Relaxed structures: amorphous SiO2/HfO2 with an oxide layer of 75% Ge and 25% Eu

Each slab has the added oxide between SiO2 below and HfO2 above. Learned potentials melted, quenched and relaxed it. DFT then relaxed only its middle, for up to 12 steps.

A slab (Eu2Ge6Hf24O111Si24), relaxed in r2SCAN:
167
Lattice="10.5 0 0 0 10.5 0 0 0 29" pbc="T T F"
O 3.003 5.303 5.082
O 2.218 7.992 5.116
O 0.328 6.162 5.315
O 0.389 10.054 5.353
O 3.007 0.001 5.645
O 3.948 2.685 5.636
Si 1.937 6.441 5.62
O 8.006 0.011 5.774
O 9.13 8.247 5.841
Si 4.059 4.326 5.928
O 5.602 4.932 5.862
Si 1.809 9.397 5.878
O 8.254 5.712 6.08
Si 9.46 9.825 6.136
Si 9.542 6.713 6.193
Si 3.913 1.186 6.355
O 5.473 0.71 6.511
Si 6.841 5.403 6.86
Si 6.946 0.243 7.017
O 2.064 6.485 7.246
O 3.537 4.511 7.409
O 1.465 8.93 7.441
O 9.767 10.467 7.626
O 6.519 6.773 7.683
O 10.076 6.903 7.72
O 3.166 1.264 7.8
O 7.048 4.171 7.915
O 6.835 9.361 7.887
O 7.665 1.368 7.968
Si 1.074 7.456 8.081
Si 9.141 1.09 8.643
Si 6.793 7.977 8.742
O 10.055 2.446 8.878
Si 3.388 4.296 8.965
Si 3.101 0.563 9.235
O 1.99 3.517 9.239
O 3.764 9.591 9.196
O 4.784 3.57 9.304
Si 6.363 3.874 9.39
O 1.36 7.426 9.639
O 3.368 5.7 9.748
O 8.085 7.764 9.719
Si 0.528 3.266 9.901
O 5.631 8.024 9.863
O 1.666 0.418 10.006
O 8.993 0.379 10.076
O 4.01 1.438 10.251
O 7.001 2.644 10.27
O 6.478 5.197 10.326
O 10.323 4.645 10.376
Si 4.43 8.853 10.488
Si 2.474 6.731 10.591
O 3.39 7.875 11.216
O 0.818 2.484 11.295
Si 8.35 7.65 11.335
Si 1.341 0.974 11.518
O 9.746 6.885 11.581
O 4.844 9.938 11.635
Si 9.003 0.141 11.668
Si 0.105 5.542 11.716
O 1.685 5.938 11.737
Si 4.285 0.963 11.766
Si 6.946 2.451 11.904
Si 6.475 5.352 11.95
O 8.414 9.159 11.962
O 0.072 0.204 12.187
O 7.266 6.751 12.168
O 8.069 1.334 12.321
O 2.742 0.985 12.423
O 5.46 1.889 12.391
O 7.154 3.953 12.508
O 4.998 5.436 12.611
O 10.431 4.717 13.081
O 3.389 7.279 13.917
O 2.793 4.44 14.113
Ge 4.059 5.692 14.052
Ge 1.046 4.684 14.438
O 3.009 10.094 14.973
Ge 3.616 8.495 15.228
O 0.783 6.139 15.305
O 5.366 8.634 15.313
O 0.734 3.222 15.356
O 5.063 5.281 15.486
O 7.227 3.539 15.573
Eu 2.407 1.521 15.684
O 7.611 7.077 15.728
O 4.413 2.474 16.225
Hf 7.254 5.215 16.525
O 0.406 0.915 16.566
O 2.921 7.684 16.572
Ge 6.476 8.145 16.556
Eu 6.777 1.759 16.703
Ge 4.47 4.133 16.768
O 0.248 8.573 16.837
Hf 1.182 6.868 17.091
Hf 10.477 3.057 17.305
O 8.821 4.615 17.525
O 3.181 4.955 17.488
O 6.519 9.693 17.5
O 8.758 1.913 17.701
O 6.095 6.816 17.727
Ge 0.418 10.063 17.658
O 1.898 2.377 17.915
O 5.904 4.1 17.904
O 0.761 4.95 17.907
O 2.011 10.088 18.583
O 5.781 1.525 18.737
O 9.606 6.943 18.779
O 9.526 10.07 18.789
O 2.186 6.99 18.956
O 10.313 3.168 19.356
Hf 2.401 4.951 19.355
Hf 9.356 5.009 19.457
Hf 5.903 10.067 19.473
Hf 2.38 1.527 19.67
Hf 9.133 1.573 19.712
Hf 5.852 6.898 19.737
O 4.578 8.49 19.655
O 3.611 3.226 19.826
Hf 5.794 3.107 19.875
O 7.175 8.483 19.889
O 7.747 3.216 19.971
Hf 9.264 8.382 19.984
Hf 2.459 8.597 20.007
O 4.233 5.718 20.232
O 7.527 5.796 20.249
O 3.969 0.375 20.276
O 0.577 0.959 20.347
O 7.528 0.468 20.359
O 0.649 5.39 20.383
O 0.611 8.685 20.551
O 2.327 1.88 21.905
O 5.824 1.881 21.902
O 9.325 1.883 21.902
O 2.327 7.128 21.889
O 5.83 7.132 21.888
O 9.334 7.129 21.886
O 2.33 4.599 22.088
O 5.829 4.602 22.081
O 9.329 4.601 22.086
O 2.328 9.853 22.093
O 5.827 9.855 22.096
O 9.33 9.855 22.09
Hf 0.579 0.469 22.384
Hf 4.078 0.47 22.389
Hf 7.579 0.47 22.386
Hf 0.58 5.716 22.369
Hf 4.079 5.718 22.367
Hf 7.579 5.719 22.367
Hf 2.329 3.134 23.487
Hf 5.828 3.137 23.482
Hf 9.327 3.135 23.484
Hf 2.328 8.377 23.477
Hf 5.829 8.379 23.478
Hf 9.33 8.378 23.474
O 0.578 7.08 23.844
O 4.082 7.085 23.84
O 7.581 7.086 23.84
O 0.574 1.835 23.859
O 4.08 1.839 23.862
O 7.576 1.841 23.858
O 0.579 4.278 23.902
O 4.08 4.283 23.902
O 7.576 4.284 23.901
O 0.579 9.522 23.906
O 4.075 9.526 23.911
O 7.582 9.527 23.907

A slab (Eu2Ge6Hf24O111Si24), relaxed in r2SCAN:
167
Lattice="10.5 0 0 0 10.5 0 0 0 29" pbc="T T F"
O 5.545 3.432 5.232
O 0.218 3.483 5.228
O 7.656 1.917 5.301
O 2.867 2.865 5.266
O 0.972 0.906 5.364
O 0.403 8.743 5.421
O 8.999 10.304 5.421
O 10.279 6.094 5.538
O 8.203 4.44 5.637
Si 1.363 2.436 5.755
Si 7.058 3.302 5.849
Si 0.024 10.211 5.942
Si 9.795 4.607 5.988
O 2.228 7.192 5.951
Si 4.264 2.882 6.112
Si 7.805 0.562 6.166
Si 0.621 7.326 6.161
O 6.435 10.212 6.162
O 4.045 9.175 6.411
O 4.459 1.349 6.641
Si 5.028 10.358 6.944
Si 3.308 7.849 6.96
O 4.31 6.599 7.249
O 1.403 2.57 7.376
O 6.815 3.069 7.42
O 4.238 3.925 7.369
O 10.083 4.404 7.6
O 0.079 10.281 7.58
O 8.265 0.832 7.711
O 0.199 7.421 7.746
O 2.075 5.135 7.781
Si 3.682 5.298 8.003
Si 1.043 3.939 8.176
O 2.537 8.238 8.348
O 5.268 10.115 8.523
Si 9.358 0.05 8.632
Si 1.11 7.914 9.003
O 8.65 9.098 9.037
Si 6.993 3.259 9.073
O 6.293 4.708 9.396
O 3.755 5.69 9.541
O 6.252 1.923 9.627
O 1.045 3.506 9.74
Si 5.704 0.414 9.863
O 9.844 0.762 9.992
O 8.38 3.402 10.018
O 0.966 6.653 9.978
O 0.873 9.204 9.973
O 6.754 7.298 10.076
Si 7.678 8.638 10.275
Si 6.417 5.789 10.634
O 6.806 9.961 10.57
Si 0.583 0.054 10.808
O 4.39 0.474 10.784
O 1.749 1.17 10.845
O 3.372 3.471 10.799
Si 1.893 2.797 10.95
Si 3.646 5.072 11.017
Si 8.757 4.202 11.433
O 10.171 5.004 11.485
Si 0.844 6.112 11.481
O 7.637 5.351 11.583
O 5.086 5.579 11.573
O 8.635 8.325 11.552
O 2.358 5.622 11.859
O 0.08 10.01 12.293
O 1.334 3.109 12.427
Ge 4.37 0.611 12.508
O 0.456 7.352 12.459
Si 9.861 8.533 12.553
O 8.692 3.236 12.752
O 4.437 2.342 12.85
O 5.894 0.014 13.148
O 3.074 10.149 13.165
O 4.342 7.465 13.794
Ge 1.445 3.436 14.139
O 9.4 8.59 14.119
O 4.947 4.651 14.233
O 7.099 6.681 14.242
Si 4.534 3.086 14.311
Ge 8.896 2.779 14.434
O 0.858 5.004 14.604
Ge 5.375 6.335 14.612
O 8.291 1.159 14.682
O 0.15 2.329 14.687
Hf 3.332 8.921 14.718
O 2.964 2.93 14.837
Hf 6.36 0.398 14.953
Eu 10.436 0.018 15.239
O 5.569 2.234 15.195
Ge 8.071 7.817 15.175
O 7.23 9.245 15.616
O 4.612 10.057 15.654
O 8.453 3.748 15.799
O 1.951 9.912 15.833
O 2.466 7.262 16.016
O 5.192 6.724 16.298
Hf 1.042 5.874 16.401
O 8.989 6.985 16.401
O 2.232 4.44 16.929
O 9.661 9.848 17.017
Eu 3.366 0.065 17.549
Hf 3.735 6.877 17.693
O 9.869 1.956 17.815
Hf 8.601 3.509 17.776
O 10.012 5.171 17.777
O 4.595 1.93 17.866
O 4.48 8.678 18.08
O 7.366 1.935 18.197
O 4.541 5.092 18.167
Hf 3.274 3.424 18.295
Hf 8.595 0.146 18.413
O 2.07 1.648 18.354
O 1.773 6.519 18.405
Hf 8.358 6.785 18.402
O 7.694 8.687 18.372
O 7.285 4.843 18.618
Hf 5.769 1.648 19.485
Hf 0.507 2.013 19.481
Hf 0.592 5.366 19.528
Hf 5.917 8.791 19.511
Ge 5.652 5.402 19.619
O 1.85 3.766 19.681
O 6.757 6.895 19.654
O 6.973 0.031 19.752
O 4.486 0.098 19.878
O 9.866 0.319 19.898
O 9.73 3.626 19.86
O 9.665 6.837 19.864
O 4.4 6.882 19.914
O 4.836 3.571 19.962
O 0.465 1.827 21.575
O 5.714 1.826 21.573
O 0.466 5.328 21.576
O 5.716 5.328 21.576
O 0.466 8.827 21.575
O 5.716 8.827 21.576
O 3.187 1.825 21.77
O 8.438 1.825 21.769
O 3.187 5.323 21.77
O 8.438 5.324 21.771
O 3.188 8.822 21.771
O 8.437 8.824 21.771
Hf 4.301 0.074 22.058
Hf 9.551 0.074 22.058
Hf 4.301 3.574 22.058
Hf 9.553 3.573 22.059
Hf 4.302 7.074 22.06
Hf 9.552 7.075 22.059
Hf 1.715 1.823 23.159
Hf 6.964 1.823 23.159
Hf 1.715 5.322 23.161
Hf 6.966 5.322 23.16
Hf 1.716 8.821 23.16
Hf 6.965 8.822 23.159
O 0.42 0.076 23.532
O 5.669 0.078 23.531
O 0.419 3.576 23.533
O 5.67 3.576 23.531
O 0.419 7.078 23.535
O 5.669 7.077 23.534
O 2.861 0.072 23.581
O 8.111 0.072 23.581
O 2.861 3.573 23.584
O 8.111 3.572 23.583
O 2.86 7.07 23.583
O 8.11 7.072 23.582

A slab (Eu2Ge6Hf24O111Si24), relaxed in r2SCAN:
167
Lattice="10.5 0 0 0 10.5 0 0 0 29" pbc="T T F"
O 1.528 5.65 5.181
O 10.086 7.745 5.28
O 4.692 8.739 5.321
O 2.846 0.21 5.429
O 2.357 2.89 5.382
O 7.409 8.107 5.368
O 0.362 1.265 5.456
O 3.949 4.829 5.806
O 2.122 8.178 5.8
O 8.904 10.155 5.85
Si 1.901 1.433 5.944
Si 2.369 4.428 5.935
Si 0.961 7.053 5.862
Si 8.849 8.543 6.001
Si 3.306 9.261 6.028
O 8.444 2.309 6.081
O 6.804 4.389 6.094
Si 5.981 8.136 6.132
Si 9.491 1.085 6.301
Si 5.364 5.053 6.575
O 5.612 6.641 6.615
Si 8.04 3.655 6.905
O 9.398 4.539 7.157
O 1.598 4.3 7.391
O 0.579 6.617 7.379
O 6.166 9.104 7.439
O 1.927 1.31 7.577
O 8.875 8.168 7.575
O 3.611 9.394 7.627
O 9.86 1.13 7.888
Si 0.256 5.11 7.894
O 5.057 4.369 8.006
O 7.438 3.297 8.382
Si 4.966 9.235 8.518
Si 0.757 1.27 8.693
O 5.463 0.268 8.955
Si 6.05 3.805 9.113
Si 9.223 7.83 9.084
O 8.627 6.362 9.434
O 0.605 5.15 9.49
O 0.313 7.969 9.452
O 0.813 -0.001 9.716
O 0.813 2.485 9.747
O 5.347 2.646 9.988
O 6.394 5.101 10
O 4.694 8.604 10.008
O 8.854 9.12 10.068
Si 5.94 1.143 10.199
Si 10.494 9.292 10.37
O 7.523 1.394 10.453
Si 7.884 5.406 10.524
O 8.566 3.964 10.777
Si 1.451 5.166 10.889
O 3.075 4.855 11.108
Si 0.701 2.46 11.406
Si 8.265 2.479 11.428
O 5.251 0.356 11.488
O 1.381 6.654 11.483
Si 4.896 9.215 11.556
O 9.719 1.883 11.795
O 0.748 4.041 11.821
O 7.715 6.288 11.852
O 0.316 9.028 11.927
O 1.876 1.65 12.097
O 6.152 8.395 12.155
O 5.174 5.949 12.408
Si 3.909 4.916 12.519
O 7.196 2.683 12.63
Si 0.745 7.616 12.593
O 3.677 9.288 12.606
Si 6.436 6.898 12.678
O 4.478 3.495 13.105
O 10.06 6.704 13.234
Eu 3.58 1.304 13.296
O 1.797 7.892 13.776
O 3.145 5.386 13.9
O 8.648 4.343 14.171
Ge 8.776 6.057 14.238
O 7.174 6.825 14.151
Ge 7.536 2.971 14.332
Ge 3.276 8.749 14.472
O 4.831 7.802 14.601
O 8.149 1.431 14.804
O 3.409 10.41 15.03
O 0.529 1.487 15.126
O 3.04 2.709 15.215
Hf 4.369 4.233 15.224
O 6.22 3.378 15.399
Eu 1.509 6.265 15.518
O 0.417 4.255 15.719
O 9.517 6.612 15.747
O 9.74 9.382 15.726
Ge 1.374 2.797 15.818
Hf 9.436 0.819 16.113
Ge 5.643 7.469 16.139
O 2.544 8.248 16.089
O 5.72 5.742 16.414
O 3.172 5.163 16.46
O 7.253 8.282 16.502
Ge 9.047 8.105 16.614
O 9.156 2.459 17.305
O 4.892 8.486 17.351
Hf 2.978 9.726 17.506
O 1.401 0.427 17.562
O 1.452 3.001 17.636
O 8.125 0.167 17.681
O 8.321 5.202 17.75
O 4.746 0.469 17.794
O 4.649 3.516 17.809
O 1.118 5.641 17.815
Hf 10.073 4.222 17.95
Hf 6.479 4.405 17.976
O 9.627 7.741 18.221
Hf 6.423 9.688 18.163
Hf 2.875 4.396 18.317
O 2.175 8.443 18.731
O 6.772 2.746 18.99
Hf 8.492 1.565 19.232
Hf 1.313 1.497 19.282
Hf 4.736 1.782 19.297
Hf 1.205 6.943 19.349
O 7.05 8.239 19.254
Hf 8.176 6.687 19.364
O 10.11 2.963 19.496
O 2.982 2.859 19.607
O 6.537 5.474 19.61
O 3.049 0.374 19.695
O 2.817 5.736 19.738
O 6.485 0.409 19.777
O 10.073 0.4 19.769
O 9.988 5.678 19.777
O 1.261 1.554 21.405
O 4.761 1.553 21.407
O 8.264 1.556 21.406
O 1.264 6.803 21.404
O 4.762 6.803 21.402
O 8.262 6.805 21.404
O 1.266 4.277 21.6
O 4.764 4.276 21.601
O 8.264 4.278 21.6
O 1.268 9.528 21.602
O 4.765 9.527 21.602
O 8.264 9.528 21.601
Hf 3.017 0.142 21.892
Hf 6.515 0.142 21.891
Hf 10.016 0.141 21.889
Hf 3.015 5.391 21.888
Hf 6.514 5.392 21.888
Hf 10.015 5.392 21.887
Hf 1.265 2.805 22.989
Hf 4.765 2.806 22.991
Hf 8.265 2.806 22.989
Hf 1.266 8.055 22.988
Hf 4.764 8.054 22.989
Hf 8.263 8.056 22.988
O 3.012 1.514 23.361
O 6.514 1.513 23.361
O 10.015 1.51 23.361
O 3.015 3.954 23.418
O 6.515 3.954 23.415
O 10.015 3.951 23.412
O 3.017 6.763 23.358
O 6.513 6.762 23.358
O 10.013 6.76 23.359
O 3.015 9.204 23.42
O 6.514 9.203 23.417
O 10.015 9.2 23.412

A slab (Eu2Ge6Hf24O111Si24), relaxed in r2SCAN:
167
Lattice="10.5 0 0 0 10.5 0 0 0 29" pbc="T T F"
O 2.196 9.582 5.111
O 3.457 1.497 5.25
O 4.907 9.695 5.269
O 2.229 6.995 5.396
O 3.56 4.339 5.493
O 10.252 8.343 5.626
Si 3.481 10.419 5.681
Si 1.383 8.343 5.829
O 7.583 8.795 5.881
Si 3.714 2.834 6.18
Si 2.72 5.62 6.159
Si 6.082 9.27 6.346
O 10.402 2.577 6.39
O 9.355 0.16 6.466
O 1.267 4.969 6.48
Si 9.071 9.065 6.537
O 5.261 2.635 6.7
O 6.335 0.138 7.161
Si 9.438 1.567 7.246
Si 0.986 3.529 7.154
O 5.471 8.047 7.209
O 2.467 2.821 7.277
O 3.37 10.364 7.321
O 7.912 2.169 7.399
O 3.667 6.087 7.406
O 1.453 8.596 7.435
Si 6.341 1.71 7.516
O 9.073 8.654 8.125
Si 4.519 7.212 8.218
Si 2.511 9.425 8.339
O 0.241 3.894 8.527
O 10.253 1.353 8.64
O 9.43 6.233 8.866
O 3.45 8.221 8.929
O 5.896 1.895 9.047
O 5.319 6.438 9.383
Si 8.923 7.698 9.394
O 1.666 10.172 9.423
Si 10.096 4.929 9.557
Si 0.637 0.827 9.918
O 7.377 7.877 9.889
O 8.906 4.168 10.349
O 0.767 5.408 10.532
Si 5.836 2.077 10.631
Si 6.216 7.006 10.614
O 9.837 8.112 10.649
O 1.702 1.774 10.719
O 10.164 0.15 11.017
O 4.284 2.182 11.079
O 6.512 3.468 11.106
O 6.728 0.905 11.309
Si 7.743 4.413 11.431
O 7.079 5.898 11.433
Si 3.011 1.35 11.652
O 5.235 7.697 11.711
Si 10.374 9.191 11.732
O 3.462 10.309 11.739
Si 1.113 5.694 12.073
O 2.467 6.532 12.101
O 1.379 8.868 12.114
Hf 3.268 8.359 12.222
O 1.231 4.251 12.827
O 10.231 6.284 12.791
Si 6.805 0.732 12.931
O 8.432 4.294 12.917
O 9.555 9.159 13.129
O 2.656 1.851 13.196
O 6.073 9.883 13.31
O 6.074 2.054 13.507
O 8.308 0.853 13.574
Si 9.115 5.562 13.704
Ge 2.363 3.443 13.836
O 3.892 4.253 14.024
Eu 6.155 7.939 14.063
O 3.726 7.927 14.201
O 7.853 6.368 14.332
Si 9.098 10.155 14.32
Hf 5.444 3.328 14.74
O 1.747 6.261 15.065
O 8.036 9.226 15.128
O 9.765 5.178 15.191
O 10.277 0.326 15.259
Si 2.625 7.605 15.395
O 1.623 8.888 15.358
O 1.632 3.493 15.488
Ge 0.869 5.037 15.959
O 6.45 4.361 16.07
O 4.843 2.235 16.182
Ge 1.193 10.362 16.181
O 2.622 0.94 16.32
O 6.392 7.489 16.29
O 5.718 10.106 16.305
Hf 7.889 5.817 16.465
Ge 7.21 9.02 16.72
Ge 4.401 0.581 16.911
O 3.153 7.414 16.897
O 8.761 7.558 17.163
O 8.853 4.273 17.319
O 1.017 4.88 17.702
O 8.088 10.187 17.692
O 0.904 9.862 17.867
Eu 2.361 2.903 18.001
O 4.081 4.436 18.032
O 0.294 1.939 18.121
Hf 5.895 3.587 18.062
O 3.703 9.79 18.073
O 6.878 5.448 18.266
O 4.518 1.702 18.448
O 0.44 7.432 18.534
Hf 2.273 8.28 18.465
O 7.207 2.136 18.656
Hf 9.137 2.893 18.658
Ge 9.229 7.98 18.854
O 7.429 8.281 19.237
Hf 7.613 0.092 19.575
Hf 0.519 0.486 19.643
Hf 0.571 5.631 19.687
O 2.41 6.744 19.729
Hf 3.877 0.317 19.804
O 2.236 1.516 19.802
Hf 3.96 5.452 19.779
O 9.213 1.31 20.037
Hf 7.035 6.39 19.971
O 9.181 6.557 19.962
O 5.201 6.977 19.993
O 9.523 9.384 20.009
O 9.651 4.085 20.121
O 5.69 4.224 20.143
O 2.203 4.261 20.139
O 2.248 9.476 20.18
O 5.75 10.122 20.156
O 0.509 0.145 21.816
O 4.006 0.143 21.815
O 7.508 0.144 21.817
O 0.51 5.396 21.833
O 4.009 5.395 21.835
O 7.511 5.397 21.834
O 0.511 2.873 22.024
O 4.014 2.871 22.024
O 7.513 2.873 22.025
O 0.51 8.118 22.016
O 4.011 8.119 22.018
O 7.51 8.118 22.017
Hf 2.263 3.987 22.32
Hf 5.762 3.987 22.321
Hf 9.261 3.989 22.32
Hf 2.261 9.236 22.3
Hf 5.761 9.235 22.3
Hf 9.261 9.234 22.3
Hf 0.512 1.398 23.403
Hf 4.012 1.397 23.403
Hf 7.513 1.398 23.404
Hf 0.51 6.654 23.413
Hf 4.01 6.655 23.414
Hf 7.51 6.655 23.414
O 2.262 0.11 23.768
O 5.759 0.109 23.767
O 9.264 0.108 23.768
O 2.262 2.548 23.84
O 5.764 2.547 23.842
O 9.262 2.547 23.842
O 2.259 5.363 23.789
O 5.76 5.363 23.788
O 9.259 5.363 23.789
O 2.26 7.804 23.833
O 5.76 7.805 23.835
O 9.26 7.804 23.835

A slab (Eu2Ge6Hf24O111Si24), relaxed in r2SCAN:
167
Lattice="10.5 0 0 0 10.5 0 0 0 29" pbc="T T F"
O 2.8 1.732 5.162
O 3.78 4.45 5.255
O 2.109 9.531 5.394
O 5.702 6.305 5.51
O 2.849 6.98 5.587
Si 3.501 2.99 5.944
Si 4.111 5.93 5.906
O 8.087 7.658 5.98
Si 2.239 0.499 6.092
Si 1.842 8.138 6.236
O 0.204 7.961 6.292
O 4.866 2.257 6.434
O 8.111 5.045 6.383
Si 7.133 6.383 6.382
O 0.777 1.049 6.519
O 9.102 10.183 6.497
Si 9.228 8.556 6.75
O 8.94 2.442 6.807
Si 9.775 1.052 7.107
O 2.535 3.349 7.209
O 3.264 0.193 7.374
Si 8.142 3.76 7.408
O 4.159 5.885 7.53
O 6.579 3.515 7.686
O 2.259 8.384 7.805
Si 5.511 2.351 7.908
O 6.653 6.576 7.924
O 4.837 8.443 7.938
O 8.918 8.432 8.34
Si 3.508 9.333 8.268
Si 5.133 6.892 8.373
O 6.283 1.079 8.554
O 9.939 0.973 8.726
Si 2.794 3.078 8.778
O 8.663 4.085 8.919
O 4.367 2.756 8.977
O 1.724 2 9.346
O 2.464 4.428 9.616
O 3.635 9.742 9.803
O 4.806 6.577 9.91
Si 8.544 8.697 9.9
Si 6.974 0.87 10.004
Si 0.405 1.321 10.001
O 8.121 10.27 10.052
Si 7.873 3.855 10.314
O 6.486 4.635 10.322
O 7.154 7.985 10.431
O 7.557 2.283 10.46
O 9.737 8.243 10.831
O 1.027 0.07 10.86
O 5.773 0.507 10.997
Si 5.365 5.528 11.026
Si 4.495 10.07 11.139
O 10.107 2.072 11.222
Si 2.572 4.664 11.215
O 4.151 4.682 11.62
O 8.746 4.176 11.66
O 1.741 5.878 11.774
O 4.983 8.71 11.832
O 2.07 3.256 11.897
Si 6.402 7.926 11.873
O 3.459 0.396 12.043
Si 1.895 0.048 12.217
O 6.057 6.383 12.202
Si 9.264 2.817 12.419
Eu 0.456 7.477 12.393
O 1.758 9.179 13.021
O 7.278 8.501 13.095
O 8.13 2.082 13.299
Si 1.574 2.818 13.33
O 1.526 1.181 13.381
O 10.458 3.22 13.575
O 9.54 6.937 13.929
Ge 8.05 7.594 14.395
O 2.344 3.423 14.582
Hf 7.038 2.136 15.016
O 6.885 6.428 15.03
O 10.342 9.834 14.966
O 5.562 3.419 15.065
O 3.934 8.57 15.235
Eu 1.97 10.121 15.24
O 6.009 0.476 15.261
O 8.304 3.911 15.378
O 1.391 7.513 15.639
O 7.905 8.978 15.578
Hf 10.343 3.399 15.86
Hf 3.833 3.7 15.919
O 4.079 5.814 15.963
Ge 3.105 7.246 16.042
Si 9.149 10.01 15.969
O 8.611 1.088 16.102
Ge 7.662 5.359 16.216
Hf 5.701 9.245 16.198
O 0.905 4.989 16.262
O 0.977 1.807 16.371
O 3.889 1.893 16.629
O 9.012 6.464 16.585
Ge 0.263 6.548 16.755
O 1.81 9.979 17.446
O 9.498 3.6 17.549
O 6.084 7.686 17.467
O 4.266 9.832 17.457
O 6.572 5.005 17.567
O 9.489 9.764 17.557
O 6.692 2.252 17.712
O 3.136 7.384 17.821
O 6.695 10.226 17.885
Ge 1.32 1.054 17.986
O 3.578 4.349 17.951
Hf 4.959 1.157 18.138
Hf 4.839 6.188 18.208
Hf 8.326 0.999 18.295
O 0.429 7.256 18.327
O 10.378 1.504 18.862
O 2.671 1.71 18.923
Hf 3.249 9.044 19.156
Hf 6.722 3.714 19.315
Hf 6.637 8.682 19.332
Hf 9.957 8.691 19.328
O 8.284 7.66 19.39
O 4.859 2.629 19.545
Ge 3.141 3.402 19.462
Hf 9.96 3.509 19.462
O 4.814 7.689 19.617
O 8.232 2.347 19.739
O 1.464 4.166 19.701
O 8.439 4.806 19.834
O 5.196 5.083 19.835
O 8.379 10.142 19.83
O 4.813 10.275 19.812
O 1.388 9.692 19.854
O 3.16 3.645 21.457
O 6.66 3.644 21.459
O 10.159 3.646 21.46
O 3.16 8.893 21.457
O 6.66 8.894 21.458
O 10.159 8.895 21.456
O 3.16 0.921 21.653
O 6.661 0.921 21.655
O 10.16 0.922 21.654
O 3.16 6.171 21.655
O 6.662 6.171 21.654
O 10.161 6.173 21.651
Hf 1.409 5.059 21.942
Hf 4.91 5.059 21.942
Hf 8.411 5.058 21.942
Hf 1.409 10.309 21.939
Hf 4.91 10.308 21.942
Hf 8.409 10.31 21.942
Hf 3.16 2.394 23.04
Hf 6.66 2.396 23.043
Hf 10.161 2.395 23.043
Hf 3.161 7.645 23.042
Hf 6.662 7.643 23.041
Hf 10.161 7.644 23.04
O 1.413 3.689 23.414
O 4.906 3.689 23.415
O 8.407 3.691 23.416
O 1.408 8.939 23.413
O 4.91 8.939 23.415
O 8.409 8.939 23.415
O 1.409 1.248 23.465
O 4.91 1.248 23.466
O 8.411 1.25 23.467
O 1.409 6.498 23.467
O 4.911 6.498 23.466
O 8.413 6.498 23.467
